Relaxed structures: AuAl2 on GaP(110)

The contact is strained to fit the semiconductor's face, in one or more orientations, and the learned potential PET-MAD chose the terminations. DFT then relaxed each cell, with the semiconductor's middle held.

A periodic cell with two interfaces (Al41Au20Ga50P53), relaxed in r2SCAN:
164
Lattice="-7.7075 0 0 -3.8537 -10.9 0 2.9017 2.5477 38.7368" pbc="T T T"
Ga -9.634 -8.175 0
Ga -5.781 -8.175 0
P -7.707 -6.812 0
P -3.854 -6.812 0
Ga -5.781 -2.725 0
Ga -1.927 -2.725 0
P -7.707 -1.362 0
P -3.854 -1.362 0
P -9.634 -9.537 1.927
P -5.781 -9.537 1.927
Ga -7.707 -5.45 1.927
Ga -3.854 -5.45 1.927
P -5.781 -4.087 1.927
P -1.927 -4.087 1.927
Ga -3.854 0 1.927
Ga 0 0 1.927
Ga -9.634 -8.175 3.854
Ga -5.781 -8.175 3.854
P -7.707 -6.812 3.854
P -3.854 -6.812 3.854
Ga -5.781 -2.725 3.854
Ga -1.927 -2.725 3.854
P -7.707 -1.362 3.854
P -3.854 -1.362 3.854
P -9.641 -9.539 5.788
P -5.785 -9.536 5.797
Ga -3.86 -5.452 5.787
Ga -7.71 -5.446 5.769
P -5.783 -4.087 5.785
P -1.934 -4.092 5.784
Ga -3.859 0.006 5.762
Ga -0.005 -0.008 5.779
Ga -9.649 -8.165 7.714
Ga -5.784 -8.161 7.73
P -7.72 -6.805 7.688
P -3.86 -6.817 7.718
Ga -5.778 -2.749 7.734
Ga -1.949 -2.738 7.72
P -7.718 -1.394 7.694
P -3.86 -1.365 7.673
Ga -3.871 0.079 9.512
P -9.668 -9.529 9.644
Ga -7.737 -5.422 9.596
P -5.738 -4.162 9.645
Ga -0.015 0.023 9.565
P -5.77 -9.5 9.689
Ga -3.832 -5.566 9.717
P -1.991 -4.103 9.674
P -7.811 -6.909 11.413
P -0.006 -1.505 11.351
Al -2.075 -2.605 11.504
P -3.939 -1.148 11.493
Ga -5.761 -8.072 11.622
Ga -5.764 -2.823 11.583
Al -9.715 -8.406 11.756
P -3.753 -6.824 11.752
Al -3.874 0.479 13.324
Al -7.802 -5.843 13.478
Al -3.974 -3.638 13.538
Al -0.021 -1.374 13.664
Au -2.78 -5.832 14.013
Au -6.329 0.807 14.014
Au -6.568 -8.173 14.148
Au -6.455 -3.674 14.098
Au -2.554 -1.553 14.322
Al -1.298 -3.755 14.834
Al -1.23 0.79 14.812
Al -9.131 -7.929 14.86
Al -5.266 -5.956 14.887
Al -5.168 -1.468 14.988
Al -2.746 -5.821 16.593
Al -6.542 -8.025 16.706
Al -6.504 -3.656 16.682
Al -6.547 0.674 16.661
Al -2.728 -1.476 16.846
Au -9.132 -8.027 17.408
Au -1.417 -3.669 17.425
Au -1.395 0.703 17.432
Au -5.272 -5.855 17.471
Au -5.265 -1.474 17.529
Al -3.965 -8.016 18.246
Al -7.833 -5.844 18.195
Al -3.982 -3.687 18.31
Al -0.092 -1.494 18.278
Al -3.981 0.71 18.292
Al -9.145 -8.006 20.021
Al -5.245 -5.829 20.046
Al -1.441 -3.637 20.032
Al -1.424 0.679 20.033
Al -5.238 -1.481 20.078
Au -3.99 -8.014 20.821
Au -7.876 -5.827 20.789
Au -3.949 -3.678 20.91
Au -0.123 -1.478 20.884
Au -3.96 0.731 20.883
Al -6.546 -3.683 21.534
Al 1.172 0.737 21.502
Al -6.542 -7.986 21.56
Al -2.682 -5.89 21.744
Al -2.717 -1.475 21.737
Al -3.895 -8.073 23.386
Al -7.884 -5.902 23.396
Al -3.841 -3.795 23.45
Al -0.214 -1.557 23.451
Al -3.937 0.617 23.474
Au 1.194 0.66 24.021
Au -6.525 -8.013 24.09
Au -6.477 -3.809 24.061
Au -2.62 -6.038 24.408
Au -2.596 -1.472 24.375
Al -1.351 0.817 24.839
Al -5.205 -5.948 24.914
Al -1.295 -3.695 24.953
Al -8.993 -8.248 25.054
P -6.485 -1.454 25.404
Al -4.457 -2.478 25.711
Ga -2.774 -5.636 27.047
Ga -3.048 -0.318 27.022
Ga -6.566 -5.576 27.115
P -4.906 1.286 27.097
P -0.843 -4.266 27.192
P -1.093 1.055 27.179
P -4.632 -4.158 27.348
Ga 0.896 -0.153 27.349
Ga -4.828 -8.344 29.035
P -6.713 -6.957 29.047
P -2.88 -7.009 29.001
Ga -8.638 -8.337 29.061
Ga -0.938 -2.874 29.099
P -2.882 -1.518 29.093
P -6.698 -1.554 29.205
Ga -4.759 -2.884 29.283
Ga -2.877 -5.662 30.977
Ga -6.74 -5.634 31.013
P -0.963 -4.274 31.007
Ga -2.856 -0.143 31.011
P -4.786 1.212 31.012
P -0.936 1.217 31.003
P -4.8 -4.305 31.111
Ga 0.987 -0.143 31.071
Ga -4.801 -8.343 32.949
P -2.87 -6.991 32.942
Ga -0.957 -2.91 32.945
P -2.872 -1.526 32.941
Ga -8.653 -8.351 32.955
P -6.733 -6.988 32.953
Ga -4.797 -2.89 32.982
P 0.974 -1.54 32.969
Ga -6.733 -5.627 34.883
Ga -2.879 -5.627 34.883
P -4.806 -4.265 34.883
P -0.952 -4.265 34.883
Ga -2.879 -0.177 34.883
Ga 0.975 -0.177 34.883
P -4.806 1.185 34.883
P -0.952 1.185 34.883
Ga -8.659 -8.352 36.81
Ga -4.806 -8.352 36.81
P -6.733 -6.99 36.81
P -2.879 -6.99 36.81
Ga -4.806 -2.902 36.81
Ga -0.952 -2.902 36.81
P -2.879 -1.54 36.81
P 0.975 -1.54 36.81

A periodic cell with two interfaces (Al43Au21Ga58P60), relaxed in r2SCAN:
182
Lattice="7.7075 0 0 0 10.9 0 3.6921 -5.3206 43.305" pbc="T T T"
Ga 1.927 2.725 0
Ga 5.781 2.725 0
P 0 4.088 0
P 3.854 4.088 0
Ga 1.927 8.175 0
Ga 5.781 8.175 0
P 0 9.537 0
P 3.854 9.537 0
Ga 3.854 0 1.927
Ga 7.707 0 1.927
P 1.927 1.363 1.927
P 5.781 1.363 1.927
Ga 3.854 5.45 1.927
Ga 7.707 5.45 1.927
P 1.927 6.812 1.927
P 5.781 6.812 1.927
Ga 1.927 2.725 3.854
Ga 5.781 2.725 3.854
P 3.854 4.087 3.854
P 7.707 4.087 3.854
Ga 1.927 8.175 3.854
Ga 5.781 8.175 3.854
P 3.854 9.537 3.854
P 7.707 9.537 3.854
Ga 3.851 0 5.779
Ga 7.703 0.001 5.78
P 1.925 1.361 5.784
P 5.776 1.364 5.778
Ga 3.846 5.448 5.78
Ga 7.705 5.451 5.774
P 1.923 6.813 5.785
P 5.775 6.809 5.783
Ga 1.917 2.714 7.718
Ga 5.773 2.733 7.699
P 3.839 4.089 7.713
P 7.707 4.088 7.696
Ga 1.919 8.177 7.713
Ga 5.776 8.172 7.71
P 3.848 9.531 7.702
P 7.699 9.533 7.703
Ga 3.841 -0.007 9.625
Ga 7.683 -0.034 9.648
P 1.901 1.333 9.647
P 5.768 1.343 9.607
Ga 3.838 5.479 9.626
Ga 7.718 5.468 9.605
P 5.781 6.809 9.64
P 1.922 6.849 9.665
Ga 1.917 2.732 11.546
Ga 5.771 2.756 11.474
P 3.832 4.069 11.516
P 7.692 4.086 11.498
P 3.874 -1.384 11.555
P 7.662 -1.357 11.603
Ga 5.765 8.12 11.605
Ga 1.905 8.231 11.611
Ga 3.988 0.097 13.334
P 2 1.37 13.492
P 5.895 1.518 13.469
Al 3.718 5.27 13.524
Ga 7.611 5.349 13.473
P 5.616 6.747 13.54
P 1.848 6.788 13.472
Ga 7.772 -0.018 13.569
Al 5.253 2.533 15.568
Au 2.907 3.69 15.594
Al 5.369 8.071 15.567
Au 5.078 -0.244 15.737
Al 7.608 -1.119 15.784
Al 2.78 1.076 15.764
Al 8.015 4.455 15.753
Al 2.51 6.247 15.787
Au 7.844 7.198 15.901
Au 9.11 -0.05 17.643
Al 6.578 0.839 17.63
Al 9.081 2.633 17.619
Au 6.547 3.49 17.602
Au 3.994 7.178 17.616
Al 4.121 4.483 17.706
Al 6.454 6.155 17.714
Al 3.857 -1.085 17.751
Al 9.208 8.222 17.776
Al 7.739 -1.048 19.685
Au 5.247 -0.096 19.709
Al 2.764 0.9 19.674
Al 5.215 2.58 19.672
Au 2.709 3.557 19.674
Al 7.896 4.474 19.668
Al 2.617 6.227 19.675
Au 7.822 7.164 19.705
Al 5.338 8.121 19.687
Al 3.868 -1.066 21.696
Au 9.109 -0.063 21.693
Al 6.62 0.89 21.706
Al 9.052 2.594 21.714
Au 6.551 3.526 21.724
Al 4.056 4.489 21.721
Al 6.452 6.192 21.701
Au 3.971 7.164 21.734
Al 9.196 8.141 21.708
Al 5.373 -2.762 23.718
Al 7.76 -1.066 23.71
Au 5.25 -0.089 23.715
Al 2.761 0.894 23.718
Au 7.818 7.169 23.707
Al 5.193 2.611 23.777
Au 2.696 3.548 23.768
Al 7.881 4.499 23.763
Al 2.611 6.187 23.786
Al 9.218 -2.774 25.71
Al 3.827 -1.129 25.667
Au 9.104 -0.099 25.721
Au 4.017 7.185 25.735
Al 6.603 0.904 25.752
Al 9.049 2.604 25.784
Au 6.541 3.557 25.825
Al 6.503 6.231 25.794
Al 4.029 4.562 25.878
Al 7.634 -1.049 27.605
Au 5.114 -0.194 27.615
Al 2.79 0.976 27.576
Al 5.387 -2.791 27.731
Al 8.072 4.469 27.672
Au 7.929 7.26 27.689
Al 5.222 2.6 27.814
Au 2.801 3.547 27.834
Al 3.467 5.397 29.577
P 5.445 6.828 29.748
P 9.398 6.98 29.74
Ga 7.73 0.169 29.785
P 9.667 1.591 29.808
P 5.816 1.627 29.905
Ga 7.496 5.547 29.903
Ga 3.908 0.217 29.998
Ga 5.616 -2.643 31.668
Ga 9.446 -2.593 31.665
P 7.536 -1.226 31.7
P 3.7 4.291 31.714
P 3.708 -1.272 31.753
Ga 5.61 2.933 31.845
Ga 9.541 2.903 31.797
P 7.57 4.212 31.816
P 5.648 -3.945 33.65
P 9.493 -3.917 33.646
Ga 7.536 0.113 33.649
Ga 3.701 0.118 33.676
P 5.615 1.49 33.695
P 9.474 1.47 33.661
Ga 3.705 5.618 33.658
Ga 7.582 5.61 33.705
Ga 5.633 -2.591 35.588
Ga 9.479 -2.585 35.59
P 3.703 -1.235 35.604
P 7.552 -1.225 35.596
Ga 5.621 2.865 35.611
Ga 9.481 2.852 35.589
P 3.695 4.229 35.581
P 7.558 4.219 35.609
P 5.623 -3.957 37.518
P 9.477 -3.953 37.518
Ga 3.698 0.132 37.526
Ga 7.551 0.134 37.524
P 5.622 1.494 37.53
P 9.48 1.494 37.522
Ga 3.694 5.58 37.519
Ga 7.552 5.584 37.53
Ga 5.619 -2.596 39.451
Ga 9.473 -2.596 39.451
P 3.692 -1.233 39.451
P 7.546 -1.233 39.451
Ga 5.619 2.854 39.451
Ga 9.473 2.854 39.451
P 3.692 4.217 39.451
P 7.546 4.217 39.451
P 5.619 -3.958 41.378
P 9.473 -3.958 41.378
Ga 3.692 0.129 41.378
Ga 7.546 0.129 41.378
P 5.619 1.492 41.378
P 9.473 1.492 41.378
Ga 3.692 5.579 41.378
Ga 7.546 5.579 41.378

A periodic cell with two interfaces (Al56Au24Ga59P64), relaxed in r2SCAN:
203
Lattice="-7.7075 5.45 0 -3.8537 -10.9 0 -2.7537 0.6972 37.6562" pbc="T T T"
Ga -5.781 -8.175 0
P -7.707 -6.813 0
P -3.854 -6.812 0
Ga -9.634 -2.725 0
Ga -5.781 -2.725 0
Ga -1.927 -2.725 0
P -7.707 -1.363 0
P -3.854 -1.363 0
Ga -5.781 2.725 0
P -7.707 4.088 0
P -5.781 -9.538 1.927
Ga -7.707 -5.45 1.927
Ga -11.561 -5.45 1.927
Ga -3.854 -5.45 1.927
P -9.634 -4.088 1.927
P -5.781 -4.088 1.927
P -1.927 -4.088 1.927
Ga -7.707 0 1.927
Ga -3.854 0 1.927
P -5.781 1.362 1.927
Ga -5.781 -8.175 3.854
P -7.707 -6.813 3.854
P -3.854 -6.813 3.854
Ga -9.634 -2.725 3.854
Ga -5.781 -2.725 3.854
Ga -1.927 -2.725 3.854
P -7.707 -1.363 3.854
P -3.854 -1.363 3.854
Ga -5.781 2.725 3.854
P -7.707 4.088 3.854
P -5.78 -9.533 5.789
Ga -11.552 -5.437 5.786
Ga -7.712 -5.436 5.773
Ga -3.858 -5.447 5.757
P -9.63 -4.059 5.836
P -5.784 -4.084 5.785
P -1.927 -4.101 5.767
Ga -7.704 -0.007 5.784
Ga -3.855 0.013 5.754
P -5.779 1.368 5.793
P -3.865 -1.377 7.642
Ga -5.782 -8.195 7.742
P -7.684 -6.789 7.7
P -3.868 -6.822 7.662
Ga -5.795 -2.711 7.709
Ga -1.935 -2.712 7.664
P -7.708 -1.34 7.737
Ga -5.748 2.763 7.707
P -7.704 4.06 7.682
Ga -9.641 -2.724 7.836
Ga -3.889 -5.426 9.523
Ga -3.869 -0.018 9.535
P -5.764 -9.627 9.63
Ga -7.74 -5.421 9.617
Ga -7.633 0.134 9.581
P -9.639 1.364 9.578
Ga -11.552 -5.595 9.665
P -5.819 -4.025 9.696
P -5.703 1.472 9.673
P -9.698 -4.11 9.798
P -3.885 -6.943 11.36
P -3.887 -1.381 11.454
P -7.411 -6.774 11.579
Ga -2.045 -2.88 11.558
P -7.588 -1.021 11.594
Al -5.848 -2.634 11.696
Al -5.701 -8.576 11.757
Ga -5.076 2.14 11.93
Al -7.603 4.348 12.046
Al -10.47 -3.938 12.171
Al -5.414 -5.6 12.473
Al -9.692 -1.138 12.656
Al -3.688 0.293 13.105
Al -8.943 -5.943 13.254
Al -7.405 0.426 13.467
Au -4.946 -10.089 13.756
Al -9.379 3.56 13.826
Au -5.645 -3.611 13.978
Au -8.873 -3.147 14.01
Au -10.059 1.02 14
Au -6.567 2.825 13.979
Au -6.646 -6.39 14.55
Al -6.717 -1.746 15.315
Al -4.417 -5.484 15.503
Al -9.434 -1.019 15.543
Al -5.537 0.798 15.482
Al -5.607 -8.353 15.628
Al -10.701 -3.799 15.566
Al -3.694 -2.709 15.559
Al -2.864 -0.082 15.614
Al -8.682 -7.332 15.744
Al -7.622 4.54 15.708
Al -7.778 -4.512 15.818
Al -8.381 1.852 15.787
Au -5.655 -3.656 17.043
Au -11.39 -1.881 17.09
Au -7.524 -0.082 17.156
Au -3.726 1.756 17.17
Au -9.551 3.626 17.247
Au -9.641 -5.496 17.274
Al -5.645 -8.197 18.638
Al -4.672 -5.489 18.612
Al -7.581 -4.579 18.611
Al -3.776 -2.783 18.639
Al -9.479 -0.978 18.622
Al -8.541 -7.319 18.721
Al -6.596 -1.88 18.709
Al -5.656 0.858 18.652
Al -8.571 1.746 18.703
Al -10.529 -3.652 18.755
Al -2.804 -0.008 18.765
Al -7.679 4.539 18.763
Au -6.572 -6.354 20.153
Au -8.501 -2.796 20.201
Au -4.693 -0.96 20.21
Au -10.52 0.846 20.194
Au -6.641 2.672 20.177
Au -12.522 -4.537 20.279
Al -8.557 -7.251 21.632
Al -10.514 -3.677 21.586
Al -11.281 -6.344 21.722
Al -7.271 -4.503 21.744
Al -9.726 -1.058 21.68
Al -5.732 0.853 21.747
Al -8.625 1.862 21.651
Al -5.912 -8.172 21.83
Al -4.655 -5.529 21.84
Al -3.623 -2.704 21.818
Al -6.474 -1.943 21.826
Al -2.96 0.122 21.783
Au -7.776 -0.137 22.966
Au -9.245 -5.306 23.094
Au -9.38 3.831 23.152
Au -11.635 -2.202 23.34
Au -5.28 -3.574 23.532
Au -4.146 2.025 23.518
Ga -9.078 -2.503 23.91
Al -11.563 -4.891 24.195
Al -9.037 1.502 24.477
Al -7.345 -4.416 24.608
Al -2.619 0.38 24.555
Al -6.226 1.057 24.586
Al -4.555 -5.641 24.783
Al -5.28 -8.271 25.453
Al -8.547 -7.604 25.796
Al -4.805 -2.31 25.82
P -10.437 -6.067 25.999
P -10.199 -0.064 25.952
P -6.65 -6.116 26.113
Ga -8.409 3.304 26.143
Al -8.5 -1.773 26.216
P -6.456 -0.618 26.225
P -2.83 -1.027 26.34
P -12.466 -3.39 27.805
Ga -10.5 -4.711 27.944
P -4.658 2.103 27.931
P -4.74 -3.388 27.987
P -8.557 -3.336 28.006
Ga -6.626 -4.756 28.094
Ga -2.796 0.623 28.057
Ga -10.433 0.849 28.089
Ga -6.533 0.712 28.161
P -8.438 2.088 28.168
Ga -12.41 -2.041 29.821
Ga -8.552 -7.466 29.895
P -10.447 -6.049 29.919
Ga -4.689 -2.041 29.938
P -10.478 -0.665 29.905
P -6.626 -6.13 29.972
Ga -8.542 -2.012 29.965
P -6.597 -0.679 30.026
P -2.764 -0.672 30.008
Ga -8.499 3.483 30.016
P -12.39 -3.367 31.822
Ga -6.603 -4.751 31.885
Ga -10.461 -4.734 31.873
P -8.531 -3.384 31.882
P -4.677 -3.4 31.872
Ga -10.467 0.681 31.861
Ga -6.603 0.715 31.907
Ga -2.761 0.719 31.892
P -8.537 2.058 31.895
P -4.689 2.084 31.855
Ga -8.534 -7.478 33.803
P -10.461 -6.115 33.803
P -6.607 -6.115 33.803
Ga -12.388 -2.028 33.803
Ga -8.534 -2.028 33.803
Ga -4.681 -2.028 33.803
P -10.461 -0.665 33.803
P -6.607 -0.665 33.803
Ga -8.534 3.422 33.803
P -10.461 4.785 33.803
Ga -10.461 -4.753 35.729
Ga -6.607 -4.753 35.729
P -12.388 -3.39 35.729
P -8.534 -3.39 35.729
P -4.681 -3.39 35.729
Ga -10.461 0.697 35.729
Ga -6.607 0.697 35.729
Ga -2.754 0.697 35.729
P -8.534 2.06 35.729
P -4.681 2.06 35.729
